Relaxed structures: P-4m2 InGaSb2(100) [zincblende (110)] on I-42d SiO2(001)

5 cells of InGaSb2(100) on 6 of SiO2(001), with [02-1] along [120]; the film is strained by +2.6% and −1.7% in the plane and −0.7% along its normal. The learned potential PET-MAD placed the film on the substrate, for up to three pairs of terminations. DFT then relaxed up to 6 Å on each side of the interface, with the rest of the substrate held and the rest of the film rigid, and the same atoms of each slab alone.

The interface (25 Ga, 25 In, 120 O, 50 Sb and 60 Si atoms), relaxed in r2SCAN+rVV10:
280
Lattice="4.8856 9.7713 0 -9.7713 9.7713 0 0 0 53.76" pbc="T T F"
O -2.706 3.161 7.272
O -7.592 8.046 7.272
O -2.706 8.046 7.272
O 2.179 8.046 7.272
O -7.592 12.932 7.272
O -2.706 12.932 7.272
Si -2.2 4.274 8.159
Si -7.086 9.159 8.159
Si -2.2 9.159 8.159
Si 2.685 9.159 8.159
Si -7.086 14.045 8.159
Si -2.2 14.045 8.159
O -0.682 4.529 8.574
O -5.567 9.414 8.574
O -0.682 9.415 8.574
O 4.204 9.414 8.574
O -5.567 14.3 8.574
O -0.682 14.3 8.574
O -3.099 5.303 9.018
O 1.787 5.303 9.018
O -7.985 10.188 9.018
O -3.099 10.188 9.018
O 1.787 10.188 9.018
O -3.099 15.074 9.018
Si -4.553 5.085 9.698
Si 0.332 5.085 9.698
Si -9.439 9.971 9.698
Si -4.553 9.971 9.698
Si 0.332 9.971 9.698
Si -4.553 14.856 9.698
O -0.257 1.563 10.313
O -5.143 6.449 10.313
O -0.258 6.449 10.313
O -5.143 11.335 10.313
O -0.257 11.335 10.313
O -5.143 16.22 10.313
O 0.553 3.999 10.873
O -4.333 8.884 10.873
O 0.553 8.884 10.873
O -4.333 13.77 10.873
O 0.553 13.77 10.873
O -4.333 18.655 10.873
Si 0.057 2.606 11.506
Si -4.828 7.491 11.506
Si 0.057 7.491 11.506
Si -4.828 12.377 11.506
Si 0.057 12.377 11.506
Si -4.828 17.263 11.506
O -1.257 2.931 12.373
O -3.687 6.835 12.437
O 1.199 6.835 12.437
O -6.142 7.817 12.373
O -1.257 7.817 12.373
O 3.629 7.817 12.373
O -8.572 11.721 12.437
O -3.686 11.721 12.437
O 1.199 11.721 12.437
O -6.142 12.702 12.373
O -1.257 12.702 12.373
O -3.686 16.607 12.437
Si -2.443 2.443 13.339
Si -7.328 7.328 13.339
Si -2.443 7.329 13.339
Si 2.443 7.329 13.339
Si -7.328 12.214 13.339
Si -2.443 12.214 13.339
O -2.97 3.664 14.252
O -1.916 6.107 14.252
O 2.97 6.107 14.252
O -7.856 8.55 14.252
O -2.97 8.55 14.252
O 1.916 8.55 14.252
O -6.801 10.993 14.252
O -1.916 10.993 14.252
O 2.97 10.993 14.252
O -7.856 13.435 14.252
O -2.97 13.435 14.252
O -1.916 15.878 14.252
Si -2.443 4.886 15.164
Si 2.443 4.886 15.164
Si -7.329 9.771 15.164
Si -2.443 9.771 15.164
Si 2.443 9.771 15.164
Si -2.443 14.657 15.164
O -1.221 4.358 16.076
O -3.664 5.413 16.076
O 1.221 5.413 16.076
O -6.107 9.244 16.076
O -1.221 9.244 16.076
O 3.664 9.244 16.076
O -8.55 10.299 16.076
O -3.664 10.298 16.076
O 1.221 10.298 16.076
O -6.107 14.13 16.076
O -1.221 14.13 16.076
O -3.664 15.184 16.076
Si 0 0 16.988
Si -4.886 4.886 16.988
Si 0 4.886 16.988
Si -4.886 9.771 16.988
Si 0 9.771 16.988
Si -4.886 14.657 16.988
O -0.527 1.221 17.901
O 0.527 3.664 17.901
O -5.413 6.107 17.901
O -0.527 6.107 17.901
O -4.358 8.55 17.901
O 0.527 8.55 17.901
O -5.413 10.993 17.901
O -0.527 10.993 17.901
O -4.358 13.435 17.901
O 0.527 13.435 17.901
O -5.413 15.878 17.901
O -4.358 18.321 17.901
Si 0 2.443 18.813
Si -4.886 7.329 18.813
Si 0 7.328 18.813
Si -4.886 12.214 18.813
Si 0 12.214 18.813
Si -4.886 17.1 18.813
O -1.251 3.008 19.642
O 1.258 6.764 19.645
O -3.634 16.454 19.595
O -6.145 7.879 19.661
O -3.644 11.756 19.713
O -1.212 12.727 19.737
O -3.693 6.944 19.83
O -1.191 7.803 19.798
O 3.702 7.818 19.776
O -8.594 11.729 19.8
O 1.209 11.759 19.765
O -6.099 12.538 19.855
Si -2.428 16.959 20.524
Si 2.474 7.18 20.607
Si 2.55 12.074 20.593
Si -2.393 7.264 20.743
Si -2.404 12.149 20.65
Si -7.349 12.061 20.776
O 3.1 10.647 21.123
O -1.794 15.696 21.308
O -1.971 5.859 21.422
O -2.018 10.783 21.393
O -6.805 15.638 21.391
O -7.967 8.278 21.509
O 1.974 8.282 21.656
O -7.11 10.756 21.71
O -2.525 3.288 21.848
O -7.696 13.231 21.829
O -2.738 13.259 21.766
O -2.665 8.33 21.936
Si 2.312 9.746 22.216
Si -2.479 14.714 22.396
Si -2.45 4.759 22.494
Si 2.392 4.872 22.525
Si -7.531 9.432 22.533
O 0.912 10.443 22.543
Si -2.515 9.815 22.583
O -3.904 15.31 22.782
O -3.953 5.06 23.018
O 1.017 5.45 23.161
O -3.963 10.253 23.213
O -6.239 8.918 23.358
O 3.246 9.636 23.526
O -8.789 9.586 23.564
O -0.286 12.478 23.559
O -1.37 9.964 23.724
O -6.252 14.558 23.696
O -1.553 14.694 23.742
O -1.461 4.786 23.77
Si -0.008 10.885 23.804
O -5.394 17.074 23.803
Si -0.077 14.015 23.995
Si -4.958 15.52 23.979
Si -4.98 9.459 24.228
Si -5.251 18.636 24.154
Si 0.052 4.887 24.352
O 0.572 3.514 24.933
O -4.217 8.327 25.006
O 0.729 10.724 25.184
O -4.358 15.147 25.417
Sb -6.415 10.903 26.081
Sb -0.127 6.798 26.172
In 0.65 1.98 26.318
In -2.928 7.385 26.333
Sb -2.667 12.255 26.251
Sb -4.265 4.91 26.395
In 1.287 9.257 26.469
Sb 4.09 9.278 26.613
In -5.172 13.401 26.572
In -2.248 14.961 26.57
Ga -3.265 3.406 28.412
Ga -6.024 9.554 28.392
Sb -6.494 15.023 28.444
Sb -0.561 3.264 28.501
Ga 0.59 5.632 28.488
Sb -2.513 16.98 28.469
Sb -3.441 9.003 28.573
Sb 0.39 10.84 28.611
Ga -2.209 11.37 28.643
Ga -5.11 17.315 28.582
In 0.238 1.669 30.694
Sb -3.867 4.851 30.652
Sb 0.023 6.914 30.75
Sb -6.792 10.816 30.658
In -5.681 13.412 30.659
In -1.707 15.341 30.671
In -2.738 7.415 30.756
Sb 3.968 8.883 30.768
In 1.247 9.415 30.811
Sb -2.927 12.795 30.758
Sb -0.553 3.191 32.924
Ga -3.193 3.585 32.925
Ga 0.715 5.54 32.925
Sb -3.485 9.054 32.924
Ga -6.125 9.448 32.925
Sb 0.424 11.008 32.924
Ga -2.216 11.402 32.925
Sb -6.416 14.916 32.924
Sb -2.507 16.871 32.924
Ga -5.148 17.265 32.925
In 0.225 1.633 35.132
Sb -3.871 4.942 35.131
Sb 0.038 6.897 35.131
In -2.706 7.496 35.132
Sb 3.946 8.851 35.131
In 1.202 9.45 35.132
Sb -6.802 10.805 35.131
Sb -2.893 12.759 35.131
In -5.638 13.359 35.132
In -1.729 15.313 35.132
Sb -0.553 3.191 37.339
Ga -3.193 3.585 37.339
Ga 0.715 5.54 37.339
Sb -3.485 9.054 37.339
Ga -6.125 9.448 37.339
Sb 0.424 11.008 37.339
Ga -2.216 11.402 37.339
Sb -6.416 14.916 37.339
Sb -2.507 16.871 37.339
Ga -5.148 17.265 37.339
In 0.225 1.633 39.547
Sb -3.871 4.942 39.546
Sb 0.038 6.897 39.546
In -2.706 7.496 39.547
Sb 3.946 8.851 39.546
In 1.202 9.45 39.547
Sb -6.802 10.805 39.546
Sb -2.893 12.759 39.546
In -5.638 13.359 39.547
In -1.729 15.313 39.547
Sb -0.553 3.191 41.754
Ga -3.193 3.585 41.754
Ga 0.715 5.54 41.754
Sb -3.485 9.054 41.754
Ga -6.125 9.448 41.754
Sb 0.424 11.008 41.754
Ga -2.216 11.402 41.754
Sb -6.416 14.916 41.754
Sb -2.507 16.871 41.754
Ga -5.148 17.265 41.754
Sb -3.898 4.997 43.904
Sb 0.011 6.952 43.904
Sb 3.919 8.906 43.904
Sb -6.829 10.86 43.904
Sb -2.921 12.814 43.904
In 0.192 1.707 44.067
In -2.74 7.57 44.067
In 1.169 9.524 44.067
In -5.671 13.433 44.067
In -1.763 15.387 44.067
Ga -2.997 3.195 45.588
Ga 0.912 5.149 45.588
Ga -5.928 9.058 45.588
Ga -2.02 11.012 45.588
Ga -4.951 16.875 45.588
Sb -0.499 3.088 46.464
Sb -3.43 8.95 46.464
Sb 0.478 10.905 46.464
Sb -6.362 14.813 46.464
Sb -2.453 16.767 46.464

The strained slab of P-4m2 InGaSb2(100) [zincblende (110)] alone (25 Ga, 25 In and 50 Sb atoms), relaxed in r2SCAN+rVV10:
100
Lattice="4.8856 9.7713 0 -9.7713 9.7713 0 0 0 33.6" pbc="T T F"
Sb -3.796 4.751 6.619
Sb 0.113 6.706 6.621
Sb 4.019 8.66 6.62
Sb -6.725 10.616 6.62
Sb -2.815 12.569 6.619
In 0.413 1.22 7.386
In -2.518 7.084 7.385
In 1.389 9.039 7.383
In -5.447 12.947 7.385
In -1.541 14.901 7.383
Sb -0.584 3.23 9.028
Ga -3.225 3.626 8.973
Ga 0.684 5.58 8.973
Sb -3.515 9.092 9.028
Ga -6.155 9.489 8.974
Sb 0.393 11.046 9.026
Ga -2.247 11.442 8.974
Sb -6.447 14.955 9.027
Sb -2.538 16.909 9.027
Ga -5.178 17.305 8.973
In 0.207 1.643 11.239
Sb -3.882 4.936 11.235
Sb 0.027 6.891 11.234
In -2.724 7.505 11.239
Sb 3.935 8.845 11.234
In 1.184 9.459 11.238
Sb -6.814 10.8 11.234
Sb -2.905 12.754 11.234
In -5.655 13.367 11.239
In -1.746 15.322 11.238
Sb -0.574 3.197 13.441
Ga -3.214 3.592 13.441
Ga 0.694 5.546 13.441
Sb -3.506 9.06 13.441
Ga -6.146 9.454 13.441
Sb 0.403 11.014 13.441
Ga -2.237 11.409 13.441
Sb -6.437 14.923 13.441
Sb -2.528 16.877 13.441
Ga -5.169 17.271 13.441
In 0.204 1.64 15.649
Sb -3.892 4.949 15.648
Sb 0.017 6.903 15.648
In -2.728 7.503 15.649
Sb 3.925 8.857 15.648
In 1.181 9.457 15.649
Sb -6.823 10.812 15.648
Sb -2.915 12.766 15.648
In -5.659 13.365 15.649
In -1.751 15.32 15.649
Sb -0.574 3.197 17.856
Ga -3.214 3.592 17.856
Ga 0.694 5.546 17.856
Sb -3.506 9.06 17.856
Ga -6.146 9.454 17.856
Sb 0.403 11.014 17.856
Ga -2.237 11.409 17.856
Sb -6.437 14.923 17.856
Sb -2.528 16.877 17.856
Ga -5.169 17.271 17.856
In 0.204 1.64 20.064
Sb -3.892 4.949 20.063
Sb 0.017 6.903 20.063
In -2.728 7.503 20.064
Sb 3.925 8.857 20.063
In 1.181 9.457 20.064
Sb -6.823 10.812 20.063
Sb -2.915 12.766 20.063
In -5.659 13.365 20.064
In -1.751 15.32 20.064
Sb -0.574 3.197 22.271
Ga -3.214 3.592 22.271
Ga 0.694 5.546 22.271
Sb -3.506 9.06 22.271
Ga -6.146 9.454 22.271
Sb 0.403 11.014 22.271
Ga -2.237 11.409 22.271
Sb -6.437 14.923 22.271
Sb -2.528 16.877 22.271
Ga -5.169 17.271 22.271
Sb -3.919 5.004 24.421
Sb -0.01 6.958 24.421
Sb 3.898 8.912 24.421
Sb -6.85 10.867 24.421
Sb -2.942 12.821 24.421
In 0.171 1.714 24.584
In -2.761 7.577 24.584
In 1.148 9.531 24.584
In -5.692 13.439 24.584
In -1.784 15.394 24.584
Ga -3.018 3.202 26.105
Ga 0.891 5.156 26.105
Ga -5.949 9.064 26.105
Ga -2.041 11.019 26.105
Ga -4.972 16.881 26.105
Sb -0.52 3.094 26.981
Sb -3.451 8.957 26.981
Sb 0.457 10.911 26.981
Sb -6.383 14.82 26.981
Sb -2.474 16.774 26.981

The interface (25 Ga, 25 In, 120 O, 50 Sb and 60 Si atoms), relaxed in r2SCAN+rVV10:
280
Lattice="4.8856 9.7713 0 -9.7713 9.7713 0 0 0 53.76" pbc="T T F"
O -2.706 3.161 7.279
O -7.592 8.046 7.279
O -2.706 8.046 7.279
O 2.179 8.046 7.279
O -7.592 12.932 7.279
O -2.706 12.932 7.279
Si -2.2 4.274 8.165
Si -7.086 9.159 8.165
Si -2.2 9.159 8.165
Si 2.685 9.159 8.165
Si -7.086 14.045 8.165
Si -2.2 14.045 8.165
O -0.682 4.529 8.581
O -5.567 9.414 8.581
O -0.682 9.415 8.581
O 4.204 9.414 8.581
O -5.567 14.3 8.581
O -0.682 14.3 8.581
O -3.099 5.303 9.025
O 1.787 5.303 9.025
O -7.985 10.188 9.025
O -3.099 10.188 9.025
O 1.787 10.188 9.025
O -3.099 15.074 9.025
Si -4.553 5.085 9.704
Si 0.332 5.085 9.704
Si -9.439 9.971 9.704
Si -4.553 9.971 9.704
Si 0.332 9.971 9.704
Si -4.553 14.856 9.704
O -0.257 1.563 10.32
O -5.143 6.449 10.32
O -0.258 6.449 10.32
O -5.143 11.335 10.32
O -0.257 11.335 10.32
O -5.143 16.22 10.32
O 0.553 3.999 10.88
O -4.333 8.884 10.88
O 0.553 8.884 10.88
O -4.333 13.77 10.88
O 0.553 13.77 10.88
O -4.333 18.655 10.88
Si 0.057 2.606 11.513
Si -4.828 7.491 11.513
Si 0.057 7.491 11.513
Si -4.828 12.377 11.513
Si 0.057 12.377 11.513
Si -4.828 17.263 11.513
O -1.257 2.931 12.38
O -3.687 6.835 12.444
O 1.199 6.835 12.444
O -6.142 7.817 12.38
O -1.257 7.817 12.38
O 3.629 7.817 12.38
O -8.572 11.721 12.444
O -3.686 11.721 12.444
O 1.199 11.721 12.444
O -6.142 12.702 12.38
O -1.257 12.702 12.38
O -3.686 16.607 12.444
Si -2.443 2.443 13.346
Si -7.328 7.328 13.346
Si -2.443 7.329 13.346
Si 2.443 7.329 13.346
Si -7.328 12.214 13.346
Si -2.443 12.214 13.346
O -2.97 3.664 14.258
O -1.916 6.107 14.258
O 2.97 6.107 14.258
O -7.856 8.55 14.258
O -2.97 8.55 14.258
O 1.916 8.55 14.258
O -6.801 10.993 14.258
O -1.916 10.993 14.258
O 2.97 10.993 14.258
O -7.856 13.435 14.258
O -2.97 13.435 14.258
O -1.916 15.878 14.258
Si -2.443 4.886 15.171
Si 2.443 4.886 15.171
Si -7.329 9.771 15.171
Si -2.443 9.771 15.171
Si 2.443 9.771 15.171
Si -2.443 14.657 15.171
O -1.221 4.358 16.083
O -3.664 5.413 16.083
O 1.221 5.413 16.083
O -6.107 9.244 16.083
O -1.221 9.244 16.083
O 3.664 9.244 16.083
O -8.55 10.299 16.083
O -3.664 10.298 16.083
O 1.221 10.298 16.083
O -6.107 14.13 16.083
O -1.221 14.13 16.083
O -3.664 15.184 16.083
Si 0 0 16.995
Si -4.886 4.886 16.995
Si 0 4.886 16.995
Si -4.886 9.771 16.995
Si 0 9.771 16.995
Si -4.886 14.657 16.995
O -0.527 1.221 17.907
O 0.527 3.664 17.907
O -5.413 6.107 17.907
O -0.527 6.107 17.907
O -4.358 8.55 17.907
O 0.527 8.55 17.907
O -5.413 10.993 17.907
O -0.527 10.993 17.907
O -4.358 13.435 17.907
O 0.527 13.435 17.907
O -5.413 15.878 17.907
O -4.358 18.321 17.907
Si 0 2.443 18.82
Si -4.886 7.329 18.82
Si 0 7.328 18.82
Si -4.886 12.214 18.82
Si 0 12.214 18.82
Si -4.886 17.1 18.82
O 1.229 6.714 19.663
O 3.63 7.844 19.689
O 1.219 11.605 19.685
O -3.647 11.709 19.7
O -1.215 12.79 19.682
O -1.236 2.906 19.764
O -3.655 6.858 19.754
O -6.101 7.789 19.789
O -1.196 7.829 19.761
O -8.548 11.763 19.752
O -6.084 12.71 19.788
O -3.7 16.705 19.845
Si 2.407 7.308 20.582
Si -2.349 12.074 20.571
Si 2.418 12.098 20.64
Si -2.383 7.233 20.669
Si -7.333 12.232 20.697
Si -7.299 7.298 20.767
O -1.778 10.683 21.146
O -1.908 5.869 21.399
O 1.796 8.534 21.412
O -3.104 3.511 21.544
O -2.008 15.704 21.54
O 2.905 6.147 21.585
O 2.934 10.904 21.595
O -6.968 10.96 21.59
O -2.678 13.111 21.741
O -7.762 13.451 21.678
O -2.693 8.293 21.829
O -7.583 8.437 21.884
Si -2.462 9.809 22.329
Si -2.6 4.786 22.368
Si 2.362 9.639 22.439
Si 2.358 4.99 22.547
Si -2.449 14.499 22.516
O -3.924 10.391 22.64
Si -7.416 9.85 22.677
O -3.785 5.443 23.233
O -3.897 14.775 23.181
O 0.961 5.454 23.287
O 3.548 8.977 23.32
O 1.098 10.098 23.308
O -1.397 4.266 23.354
O -8.822 10.221 23.408
O -1.521 9.917 23.617
O -1.336 14.296 23.665
O -6.225 9.883 23.775
O -5.044 12.352 23.833
O -6.39 14.537 23.757
Si -4.832 10.733 23.942
Si -4.923 13.93 24.12
Si -0.209 4.889 24.183
Si -4.83 4.939 24.404
Si -0.097 9.951 24.405
Si -5.034 19.21 24.357
O -4.302 18.001 25.106
O -0.034 8.561 25.245
O 0.692 13.491 25.204
O -4.13 10.368 25.31
O -0.33 4.95 25.715
Ga 0.483 11.765 25.872
Sb -5.377 6.854 26.079
Sb 3.223 10.876 26.072
Sb -7.749 12.426 26.239
Ga -3.216 17.092 26.32
Ga -3.729 8.97 26.435
Sb -4.211 14.605 26.471
Ga -0.396 3.309 26.893
Sb -1.126 8.938 26.957
Ga -6.727 14.598 27.157
In -4.553 5.294 28.387
In 3.529 9.264 28.393
Sb -0.443 12.373 28.381
In -3.226 12.768 28.481
In -7.202 11.013 28.61
In -0.489 6.895 28.688
Sb -8.444 8.499 28.669
Sb -4.504 10.284 28.663
Sb -1.774 4.484 28.768
Sb 2.288 6.701 28.753
Ga 0.089 11.059 30.731
Sb -4.043 14.451 30.69
Sb -5.075 6.716 30.768
Sb -1.167 8.685 30.801
Sb 2.714 10.585 30.758
Sb -8.026 12.599 30.787
Ga -6.687 14.929 30.823
Ga -2.833 16.839 30.814
Ga -0.915 3.142 30.871
Ga -3.787 9.043 30.867
Sb -1.563 4.557 32.998
In -4.307 5.157 32.999
Sb 2.346 6.511 32.998
In -0.399 7.111 32.999
Sb -8.403 8.466 32.998
In 3.51 9.065 32.999
Sb -4.494 10.42 32.998
In -7.239 11.019 32.999
Sb -0.586 12.374 32.998
In -3.33 12.974 32.999
Ga -0.886 3.2 35.206
Sb -5.085 6.714 35.206
Sb -1.177 8.668 35.206
Ga -3.817 9.063 35.206
Sb 2.732 10.623 35.206
Ga 0.092 11.017 35.206
Sb -8.017 12.577 35.206
Sb -4.108 14.531 35.206
Ga -6.748 14.926 35.206
Ga -2.84 16.88 35.206
Sb -1.563 4.557 37.413
In -4.307 5.157 37.413
Sb 2.346 6.511 37.413
In -0.399 7.111 37.413
Sb -8.403 8.466 37.413
In 3.51 9.065 37.413
Sb -4.494 10.42 37.413
In -7.239 11.019 37.413
Sb -0.586 12.374 37.413
In -3.33 12.974 37.413
Ga -0.886 3.2 39.621
Sb -5.085 6.714 39.62
Sb -1.177 8.668 39.62
Ga -3.817 9.063 39.621
Sb 2.732 10.623 39.62
Ga 0.092 11.017 39.621
Sb -8.017 12.577 39.62
Sb -4.108 14.531 39.62
Ga -6.748 14.926 39.621
Ga -2.84 16.88 39.621
Sb -1.563 4.557 41.827
In -4.307 5.157 41.828
Sb 2.346 6.511 41.827
In -0.399 7.111 41.828
Sb -8.403 8.466 41.827
In 3.51 9.065 41.828
Sb -4.494 10.42 41.827
In -7.239 11.019 41.828
Sb -0.586 12.374 41.827
In -3.33 12.974 41.828
Sb -5.102 6.754 44.035
Sb -1.194 8.708 44.035
Sb 2.715 10.663 44.035
Sb -8.034 12.617 44.035
Sb -4.125 14.571 44.035
Ga -0.904 3.245 44.088
Ga -3.835 9.108 44.088
Ga 0.073 11.062 44.088
Ga -6.766 14.971 44.088
Ga -2.858 16.925 44.088
In -4.106 4.749 45.681
In -0.197 6.703 45.681
In 3.712 8.658 45.681
In -7.037 10.612 45.681
In -3.128 12.566 45.681
Sb -1.474 4.371 46.445
Sb 2.435 6.325 46.445
Sb -4.405 10.234 46.445
Sb -0.497 12.188 46.445
Sb -3.428 18.051 46.445

The strained slab of P-4m2 InGaSb2(100) [zincblende (110)] alone (25 Ga, 25 In and 50 Sb atoms), relaxed in r2SCAN+rVV10:
100
Lattice="4.8856 9.7713 0 -9.7713 9.7713 0 0 0 33.6" pbc="T T F"
Sb -5.032 6.587 6.608
Sb -1.123 8.543 6.609
Sb 2.787 10.495 6.606
Sb -7.961 12.451 6.608
Sb -4.052 14.403 6.605
Ga -0.686 2.784 7.486
Ga -3.619 8.647 7.485
Ga 0.293 10.602 7.487
Ga -6.546 14.51 7.486
Ga -2.642 16.464 7.485
In -4.33 5.188 8.99
In -0.422 7.143 8.99
In 3.487 9.097 8.99
In -7.261 11.051 8.99
In -3.353 13.006 8.989
Sb -1.586 4.583 9.195
Sb 2.323 6.538 9.195
Sb -8.425 8.492 9.195
Sb -4.517 10.446 9.195
Sb -0.609 12.4 9.195
Sb -5.083 6.684 11.294
Sb -1.175 8.638 11.294
Sb 2.734 10.592 11.294
Sb -8.014 12.547 11.294
Sb -4.105 14.501 11.294
Ga -0.887 3.18 11.372
Ga -3.819 9.043 11.372
Ga 0.09 10.997 11.372
Ga -6.749 14.906 11.372
Ga -2.841 16.86 11.372
Sb -1.574 4.555 13.545
In -4.319 5.155 13.546
Sb 2.334 6.51 13.545
In -0.41 7.109 13.546
Sb -8.414 8.464 13.545
In 3.498 9.063 13.546
Sb -4.506 10.418 13.545
In -7.25 11.018 13.546
Sb -0.597 12.373 13.545
In -3.342 12.972 13.546
Ga -0.897 3.198 15.753
Sb -5.097 6.713 15.753
Sb -1.188 8.667 15.753
Ga -3.829 9.061 15.753
Sb 2.72 10.621 15.753
Ga 0.08 11.015 15.753
Sb -8.028 12.575 15.753
Sb -4.12 14.529 15.753
Ga -6.76 14.924 15.753
Ga -2.852 16.878 15.753
Sb -1.574 4.555 17.96
In -4.319 5.155 17.96
Sb 2.334 6.51 17.96
In -0.41 7.109 17.96
Sb -8.414 8.464 17.96
In 3.498 9.063 17.96
Sb -4.506 10.418 17.96
In -7.25 11.018 17.96
Sb -0.597 12.373 17.96
In -3.342 12.972 17.96
Ga -0.897 3.198 20.168
Sb -5.097 6.713 20.168
Sb -1.188 8.667 20.168
Ga -3.829 9.061 20.168
Sb 2.72 10.621 20.168
Ga 0.08 11.015 20.168
Sb -8.028 12.575 20.168
Sb -4.12 14.529 20.168
Ga -6.76 14.924 20.168
Ga -2.852 16.878 20.168
Sb -1.574 4.555 22.375
In -4.319 5.155 22.375
Sb 2.334 6.51 22.375
In -0.41 7.109 22.375
Sb -8.414 8.464 22.375
In 3.498 9.063 22.375
Sb -4.506 10.418 22.375
In -7.25 11.018 22.375
Sb -0.597 12.373 22.375
In -3.342 12.972 22.375
Ga -0.915 3.243 24.635
Sb -5.114 6.753 24.582
Sb -1.206 8.707 24.582
Ga -3.847 9.106 24.635
Sb 2.703 10.661 24.582
Ga 0.062 11.061 24.635
Sb -8.046 12.615 24.582
Sb -4.137 14.57 24.582
Ga -6.778 14.969 24.635
Ga -2.87 16.923 24.635
In -4.117 4.747 26.228
In -0.209 6.702 26.228
In 3.7 8.656 26.228
In -7.049 10.61 26.228
In -3.14 12.564 26.228
Sb -1.485 4.369 26.992
Sb 2.423 6.324 26.992
Sb -4.417 10.232 26.992
Sb -0.508 12.186 26.992
Sb -3.44 18.049 26.992
